Relaxed crystal structures

La2ReH6 (Fm-3m), relaxed in r2SCAN:
{"group": "Fm-3m", "cell": {"a": 7.568}, "sites": [["La", "8c", 0.25, 0.25, 0.25], ["Re", "4a", 0, 0, 0], ["H", "24e", 0.2357, 0, 0]]}

Ca2WH6 (R-3m), relaxed in r2SCAN:
{"group": "R-3m", "cell": {"a": 5.229, "c": 13.032}, "sites": [["Ca", "6c", 0, 0, 0.2487], ["W", "3a", 0, 0, 0], ["H", "18h", 0.1631, 0.8369, 0.0822]]}

Sr2MoH6 (R-3m), relaxed in HSE06:
{"group": "R-3m", "cell": {"a": 5.48, "c": 13.698}, "sites": [["Sr", "6c", 0, 0, 0.2485], ["Mo", "3a", 0, 0, 0], ["H", "18h", 0.1576, 0.8424, 0.0793]]}
